Relaxed structures: P-4m2 InGaP2(001) [zincblende (100)] on Fm-3m NaCl(100)

2 cells of InGaP2(001) on 2 of NaCl(100), with [110] along [001]; the film is strained by −1.5% and −1.5% in the plane and +1.5% along its normal. The learned potential PET-MAD placed the film on the substrate, for up to three pairs of terminations. DFT then relaxed up to 6 Å on each side of the interface, with the rest of the substrate held and the rest of the film rigid, and the same atoms of each slab alone.

The interface (14 Cl, 8 Ga, 8 In, 14 Na and 16 P atoms), relaxed in r2SCAN+rVV10:
60
Lattice="3.9255 3.9255 0 -3.9255 3.9255 0 0 0 53.76" pbc="T T F"
Cl -1.96 1.96 6.767
Cl -1.96 5.886 6.767
Na -3.922 3.925 6.873
Na 0.003 3.925 6.873
Na -1.952 1.968 9.581
Cl -3.923 3.925 9.612
Cl 0.002 3.925 9.612
Na -1.952 5.893 9.581
Na 0 0 12.379
Cl -1.963 1.963 12.379
Cl 1.963 1.963 12.379
Na 0 3.926 12.379
Cl 0 0 15.155
Na -1.963 1.963 15.155
Na 1.963 1.963 15.155
Cl 0 3.926 15.155
Na 0 0 17.931
Cl -1.963 1.963 17.931
Cl 1.963 1.963 17.931
Na 0 3.926 17.931
Cl 0.001 0.046 20.714
Cl 0.001 3.872 20.713
Na -1.907 5.884 20.704
Na 1.909 5.884 20.704
Na 0.001 0.209 23.478
Na 0.001 3.701 23.476
Cl -1.793 5.88 23.493
Cl 1.794 5.88 23.493
In 0 5.878 25.915
P 0 0.356 26.462
P 0 3.548 26.461
Ga -1.963 3.914 27.84
Ga 1.962 3.915 27.84
P -1.948 5.877 29.181
P 1.948 5.877 29.181
In 0 1.952 30.751
In 0 5.877 30.751
P 0 3.914 32.322
P 0 7.84 32.322
Ga -1.963 3.914 33.648
Ga 1.962 3.914 33.648
P -1.963 5.877 34.974
P 1.962 5.877 34.974
In 0 1.952 36.546
In 0 5.877 36.546
P 0 3.914 38.117
P 0 7.84 38.117
Ga -1.963 3.914 39.444
Ga 1.962 3.914 39.444
P -1.963 5.877 40.77
P 1.962 5.877 40.77
In 0 1.952 42.341
In 0 5.877 42.341
P 0.004 0.004 43.91
P 0.003 3.898 43.909
Ga -1.958 3.915 45.261
Ga 1.965 3.916 45.261
P -1.569 5.88 46.668
P 1.583 5.879 46.663
In 0.008 1.936 47.04

The strained slab of P-4m2 InGaP2(001) [zincblende (100)] alone (8 Ga, 8 In and 16 P atoms), relaxed in r2SCAN+rVV10:
32
Lattice="3.9255 3.9255 0 -3.9255 3.9255 0 0 0 34.56" pbc="T T F"
In -0.004 5.876 6.767
P -0.003 0.366 7.16
P -0.004 3.534 7.159
Ga -1.966 3.911 8.566
Ga 1.959 3.912 8.566
P -1.953 5.874 9.912
P 1.95 5.874 9.912
In -0.001 1.948 11.484
In -0.001 5.874 11.484
P -0.001 3.911 13.055
P -0.001 7.836 13.055
Ga -1.964 3.911 14.381
Ga 1.961 3.911 14.381
P -1.964 5.874 15.707
P 1.961 5.873 15.707
In -0.001 1.948 17.279
In -0.001 5.874 17.279
P -0.001 3.911 18.851
P -0.001 7.836 18.851
Ga -1.964 3.911 20.177
Ga 1.961 3.911 20.177
P -1.964 5.874 21.503
P 1.961 5.873 21.503
In -0.001 1.948 23.074
In -0.001 5.874 23.074
P -3.923 3.926 24.643
P 0.002 3.894 24.642
Ga -1.959 3.912 25.994
Ga 1.964 3.912 25.993
P -1.57 5.877 27.401
P 1.582 5.876 27.396
In 0.007 1.932 27.773

The interface (14 Cl, 8 Ga, 8 In, 14 Na and 16 P atoms), relaxed in r2SCAN+rVV10:
60
Lattice="3.9255 3.9255 0 -3.9255 3.9255 0 0 0 53.76" pbc="T T F"
Cl -1.96 1.96 6.708
Cl -1.96 5.886 6.708
Na -3.922 3.925 6.814
Na 0.003 3.925 6.814
Na -1.952 1.968 9.522
Na -1.952 5.893 9.522
Cl -3.923 3.925 9.553
Cl 0.002 3.925 9.553
Na 0 0 12.32
Cl -1.963 1.963 12.32
Cl 1.963 1.963 12.32
Na 0 3.926 12.32
Cl 0 0 15.096
Na -1.963 1.963 15.096
Na 1.963 1.963 15.096
Cl 0 3.926 15.096
Na 0 0 17.872
Cl -1.963 1.963 17.872
Cl 1.963 1.963 17.872
Na 0 3.926 17.872
Cl -0.021 3.957 20.646
Cl -0.021 7.805 20.645
Na -1.939 1.954 20.658
Na 1.9 1.955 20.658
Cl 1.78 1.949 23.411
Na -0.044 4.064 23.401
Na -0.044 7.685 23.397
Cl -1.88 1.948 23.525
Ga -0.326 1.944 25.979
P 3.662 3.684 26.324
P -0.263 4.128 26.326
In -2.235 3.912 27.951
In 1.692 3.897 27.951
P 1.705 1.942 29.533
P 1.707 5.867 29.526
Ga -0.257 1.942 30.854
Ga -0.257 5.867 30.854
P -0.257 3.905 32.18
P 3.668 3.905 32.18
In -2.22 3.905 33.752
In 1.705 3.905 33.752
P 1.705 1.942 35.323
P 1.705 5.867 35.323
Ga -0.257 1.942 36.649
Ga -0.257 5.867 36.649
P -0.257 3.905 37.975
P 3.668 3.905 37.975
In -2.22 3.905 39.547
In 1.705 3.905 39.547
P 1.705 1.942 41.118
P 1.705 5.867 41.118
Ga -0.257 1.942 42.444
Ga -0.257 5.867 42.444
P -0.258 3.904 43.757
P 3.666 3.906 43.758
In -2.221 3.906 45.339
In 1.704 3.907 45.339
P 1.492 1.944 46.996
P 1.931 5.869 46.997
Ga -0.251 5.871 47.106

The strained slab of P-4m2 InGaP2(001) [zincblende (100)] alone (8 Ga, 8 In and 16 P atoms), relaxed in r2SCAN+rVV10:
32
Lattice="3.9255 3.9255 0 -3.9255 3.9255 0 0 0 34.56" pbc="T T F"
Ga -0.295 1.935 6.826
P 3.634 3.678 6.924
P -0.294 4.118 6.924
In -2.257 3.897 8.586
In 1.669 3.897 8.583
P 1.669 1.935 10.167
P 1.668 5.859 10.168
Ga -0.295 1.937 11.482
Ga -0.295 5.863 11.482
P -0.295 3.9 12.808
P 3.631 3.9 12.808
In -2.257 3.9 14.38
In 1.668 3.9 14.38
P 1.668 1.937 15.951
P 1.668 5.862 15.951
Ga -0.295 1.937 17.277
Ga -0.295 5.863 17.277
P -0.295 3.9 18.604
P 3.631 3.9 18.604
In -2.257 3.9 20.175
In 1.668 3.9 20.175
P 1.668 1.937 21.747
P 1.668 5.862 21.747
Ga -0.295 1.937 23.073
Ga -0.295 5.863 23.073
P -0.296 3.899 24.386
P 3.628 3.901 24.386
In -2.258 3.901 25.967
In 1.667 3.902 25.967
P 1.455 1.939 27.625
P 1.894 5.864 27.626
Ga -0.288 5.866 27.734
